Relaxed structures: C2/m AlWO4(20-1) on I-42d CuGaSe2(101)

1 cell of AlWO4(20-1) on 1 of CuGaSe2(101), with [010] along [010]; the film is strained by −1.8% and −2.0% in the plane and +1.2% along its normal. The learned potential PET-MAD placed the film on the substrate, for up to three pairs of terminations. DFT then relaxed up to 6 Å on each side of the interface, with the rest of the substrate held and the rest of the film rigid, and the same atoms of each slab alone.

The interface (14 Al, 10 Cu, 10 Ga, 56 O, 20 Se and 14 W atoms), relaxed in r2SCAN+rVV10:
124
Lattice="5.5943 0 0 2.7971 6.1885 0 0 0 61.44" pbc="T T F"
Se 3.815 1.667 6.671
Cu 5.514 0.382 7.361
Cu 5.272 2.949 7.957
Se 4.3 5.226 8.254
Ga 2.882 1.01 8.762
Se 1.42 2.841 9.508
Ga 2.802 4.752 10.104
Se 4.192 0.419 10.743
Cu 5.589 2.265 11.346
Se 4.217 4.126 11.97
Cu 5.594 5.989 12.593
Se 1.399 1.654 13.198
Ga 2.797 3.527 13.841
Se 6.971 5.39 14.465
Ga 5.594 1.065 15.088
Se 4.196 2.938 15.732
Cu 5.594 4.791 16.336
Se 1.42 0.466 16.96
Cu 2.797 2.329 17.584
Se 6.993 4.183 18.188
Ga 2.797 6.055 18.831
Se 4.174 1.73 19.455
Ga 5.594 3.593 20.079
Se 4.196 5.466 20.722
Cu 2.797 1.131 21.326
Se 1.42 2.994 21.95
Cu 2.797 4.858 22.574
Se 4.196 0.523 23.178
Ga 5.594 2.396 23.821
Se 4.174 4.259 24.445
Ga 5.594 6.122 25.069
Se 1.399 1.81 25.712
Cu 2.825 3.641 26.351
Se 7.024 5.513 26.898
Cu 5.618 1.169 27.582
Se 4.212 3.023 28.203
Ga 5.566 4.977 28.776
Se 1.33 0.553 29.467
Ga 2.651 2.48 30
Se 7.081 4.542 30.554
O 3.478 1.951 31.694
O 6.335 1.91 32.026
O 4.953 6.097 33.132
W 4.822 1.829 33.211
O 4.883 3.747 33.23
Al 6.35 4.867 33.244
O 7.737 6.111 33.166
W 2.234 1.819 33.259
O 2.21 3.733 33.324
Al 3.548 4.967 33.546
O 6.314 1.811 34.592
O 3.549 1.822 34.745
O 6.331 4.951 35.115
O 3.544 5.005 35.327
Al 6.332 1.834 36.504
O 2.154 0.65 36.61
O 4.919 0.646 36.616
O 2.125 3.077 36.588
O 4.949 3.079 36.598
W 5.065 4.96 36.639
W 7.608 4.959 36.636
Al 3.538 1.887 36.694
O 3.538 4.944 37.95
O 6.336 4.975 38.123
O 6.335 1.839 38.442
O 3.538 1.87 38.615
Al 3.538 4.926 39.838
W 2.023 1.858 39.94
W 5.054 1.859 39.94
O 2.124 3.739 39.934
O 4.954 3.739 39.934
O 4.92 6.166 39.945
O 7.75 6.166 39.945
Al 6.336 4.979 40.042
O 3.538 1.847 41.265
O 6.336 1.877 41.438
O 3.538 4.929 41.757
O 6.335 4.96 41.93
O 2.124 0.641 43.249
O 4.954 0.641 43.249
Al 3.538 1.828 43.153
O 2.156 3.068 43.26
O 4.92 3.068 43.26
W 2.256 4.949 43.255
W 4.82 4.949 43.255
Al 6.336 1.881 43.357
O 6.335 4.937 44.58
O 3.539 4.968 44.753
O 3.538 1.832 45.072
O 6.335 1.863 45.245
Al 6.335 4.919 46.468
W 2.256 1.852 46.57
W 4.82 1.851 46.57
O 2.156 3.732 46.564
O 4.921 3.732 46.564
O 4.953 6.159 46.575
O 7.718 6.159 46.575
Al 3.538 4.972 46.672
O 6.335 1.84 47.895
O 3.539 1.871 48.068
O 6.335 4.923 48.387
O 3.538 4.953 48.56
Al 6.335 1.811 49.821
O 2.165 0.641 49.936
O 4.912 0.639 49.936
O 2.106 3.056 49.942
O 4.969 3.056 49.941
W 5.059 4.944 49.863
W 7.613 4.943 49.862
Al 3.538 1.887 50.035
O 3.539 4.918 51.201
O 6.334 4.968 51.364
O 6.334 1.818 51.862
O 3.538 1.859 51.981
Al 3.538 4.892 52.979
Al 6.335 4.957 53.134
W 2.049 1.832 53.356
W 5.032 1.832 53.354
O 2.126 3.771 53.356
O 4.95 3.769 53.357
O 4.902 6.086 53.366
O 7.768 6.087 53.367
O 3.539 1.804 54.538
O 6.337 1.898 54.761

The strained slab of C2/m AlWO4(20-1) alone (14 Al, 56 O and 14 W atoms), relaxed in r2SCAN+rVV10:
84
Lattice="5.5943 0 0 2.7971 6.1885 0 0 0 38.4" pbc="T T F"
O 3.534 1.59 7.712
O 6.331 2.016 7.905
W 2.245 1.94 9.106
W 4.823 1.94 9.106
O 2.172 3.858 9.072
O 4.895 3.858 9.072
O 4.928 6.179 9.17
O 7.733 6.179 9.17
Al 6.331 5.006 9.3
Al 3.534 5.055 9.478
O 6.331 1.874 10.502
O 3.534 1.886 10.633
O 6.331 4.913 11.092
O 3.534 4.953 11.275
Al 6.331 1.828 12.384
O 2.151 0.634 12.526
O 4.916 0.634 12.526
O 2.123 3.067 12.547
O 4.944 3.067 12.548
Al 3.534 1.874 12.607
W 5.052 4.945 12.592
W 7.61 4.945 12.592
O 3.534 4.935 13.894
O 6.331 4.966 14.068
O 6.331 1.829 14.386
O 3.533 1.86 14.56
Al 3.534 4.917 15.782
W 2.018 1.849 15.885
W 5.049 1.849 15.884
O 2.119 3.729 15.879
O 4.949 3.73 15.879
O 4.916 6.157 15.89
O 7.746 6.157 15.89
Al 6.331 4.97 15.986
O 3.534 1.837 17.209
O 6.331 1.868 17.383
O 3.534 4.92 17.701
O 6.331 4.951 17.875
Al 3.534 1.819 19.098
O 2.119 0.632 19.194
O 4.949 0.632 19.194
O 2.152 3.059 19.205
O 4.916 3.059 19.205
W 2.252 4.94 19.2
W 4.815 4.94 19.2
Al 6.331 1.872 19.302
O 6.331 4.928 20.524
O 3.534 4.959 20.698
O 3.534 1.823 21.016
O 6.331 1.853 21.19
Al 6.331 4.91 22.413
W 2.252 1.842 22.515
W 4.815 1.842 22.515
O 2.152 3.723 22.509
O 4.916 3.723 22.509
O 4.949 6.15 22.52
O 7.713 6.15 22.52
Al 3.534 4.963 22.616
O 6.331 1.83 23.839
O 3.534 1.861 24.013
O 6.331 4.913 24.331
O 3.534 4.944 24.505
Al 6.33 1.802 25.765
W 5.054 4.934 25.808
W 7.608 4.934 25.807
O 2.16 0.632 25.881
O 4.908 0.63 25.881
O 2.101 3.047 25.887
O 4.964 3.047 25.886
Al 3.533 1.878 25.98
O 3.535 4.909 27.146
O 6.329 4.958 27.308
O 6.329 1.809 27.807
O 3.534 1.85 27.925
Al 3.534 4.883 28.924
Al 6.331 4.948 29.079
W 2.044 1.822 29.301
W 5.027 1.822 29.299
O 2.121 3.762 29.301
O 4.946 3.76 29.302
O 4.898 6.076 29.311
O 7.763 6.077 29.311
O 3.534 1.794 30.483
O 6.333 1.889 30.706

The interface (14 Al, 10 Cu, 10 Ga, 56 O, 20 Se and 14 W atoms), relaxed in r2SCAN+rVV10:
124
Lattice="5.5943 0 0 2.7971 6.1885 0 0 0 61.44" pbc="T T F"
Se 4.212 5.305 6.721
Se 6.908 2.914 7.732
Ga 2.404 0.838 7.91
Ga 2.785 4.657 8.506
Se 4.281 0.423 9.285
Cu 5.707 2.336 9.726
Se 4.198 4.105 10.423
Cu 5.562 5.978 11.038
Se 1.393 1.666 11.657
Ga 2.797 3.527 12.298
Se 6.971 5.39 12.921
Ga 5.594 1.065 13.545
Se 4.196 2.938 14.188
Cu 5.594 4.791 14.793
Se 1.42 0.466 15.417
Cu 2.797 2.329 16.04
Se 6.993 4.183 16.645
Ga 2.797 6.055 17.288
Se 4.174 1.73 17.912
Ga 5.594 3.593 18.535
Se 4.196 5.466 19.179
Cu 2.797 1.131 19.783
Se 1.42 2.994 20.407
Cu 2.797 4.858 21.031
Se 4.196 0.523 21.635
Ga 5.594 2.396 22.278
Se 4.174 4.259 22.902
Ga 5.594 6.122 23.526
Se 1.399 1.806 24.169
Cu 2.797 3.66 24.773
Se 7.014 5.523 25.397
Cu 5.665 1.143 26.069
Se 4.228 2.999 26.564
Ga 5.562 4.902 27.24
Se 1.367 0.558 28.006
Ga 2.876 2.412 28.487
Se 7.13 4.378 28.973
Cu 5.563 0.083 29.951
Se 4.083 1.926 30.475
Cu 5.467 3.767 30.471
O 3.119 5.306 31.683
O 5.885 5.111 31.927
O 1.736 3.251 33.118
O 1.697 0.91 33.162
O 4.569 0.896 33.214
O 4.519 3.271 33.236
W 4.378 5.182 33.196
W 7.421 5.172 33.185
Al 3.135 2.047 33.255
Al 5.929 2.112 33.512
O 5.915 5.188 34.548
O 3.103 5.201 34.711
O 3.112 2.072 35.1
O 5.924 2.113 35.297
Al 5.915 5.168 36.45
O 1.732 0.218 36.579
O 4.502 0.22 36.578
W 1.847 2.099 36.615
W 4.394 2.099 36.612
O 4.5 3.977 36.563
O 7.329 3.977 36.569
Al 3.117 5.219 36.669
O 5.916 2.086 37.923
O 3.119 2.117 38.096
O 5.916 5.169 38.415
O 3.119 5.2 38.589
Al 5.916 2.068 39.811
O 1.737 0.881 39.908
O 4.502 0.881 39.907
O 1.704 3.308 39.919
O 4.534 3.308 39.919
W 4.634 5.189 39.913
W 7.198 5.189 39.913
Al 3.119 2.121 40.015
O 3.119 5.177 41.238
O 5.917 5.208 41.411
O 5.916 2.072 41.73
O 3.119 2.103 41.904
Al 3.119 5.159 43.126
O 1.704 0.21 43.233
O 4.534 0.21 43.233
W 1.603 2.091 43.228
W 4.634 2.091 43.228
O 4.534 3.972 43.223
O 7.299 3.972 43.222
Al 5.917 5.212 43.33
O 3.119 2.079 44.553
O 5.917 2.111 44.726
O 3.119 5.162 45.045
O 5.916 5.193 45.219
Al 3.119 2.062 46.441
O 1.704 0.874 46.538
O 4.534 0.874 46.538
O 1.737 3.301 46.549
O 4.501 3.301 46.549
W 4.401 5.182 46.543
W 7.431 5.182 46.543
Al 5.916 2.114 46.645
O 5.916 5.17 47.868
O 3.119 5.201 48.041
O 3.119 2.065 48.36
O 5.916 2.096 48.534
W 1.843 2.086 49.836
W 4.396 2.085 49.836
Al 5.915 5.141 49.794
O 1.753 0.198 49.914
O 4.484 0.198 49.915
O 4.493 3.97 49.91
O 7.34 3.972 49.909
Al 3.119 5.218 50.009
O 5.917 2.061 51.175
O 3.118 2.11 51.337
O 5.915 5.149 51.836
O 3.119 5.19 51.954
Al 5.916 2.034 52.953
Al 3.119 2.1 53.107
O 1.734 0.911 53.331
O 4.504 0.914 53.33
O 1.686 3.228 53.34
O 4.552 3.229 53.34
W 4.613 5.162 53.327
W 7.224 5.162 53.33
O 3.119 5.134 54.512
O 5.918 5.229 54.735
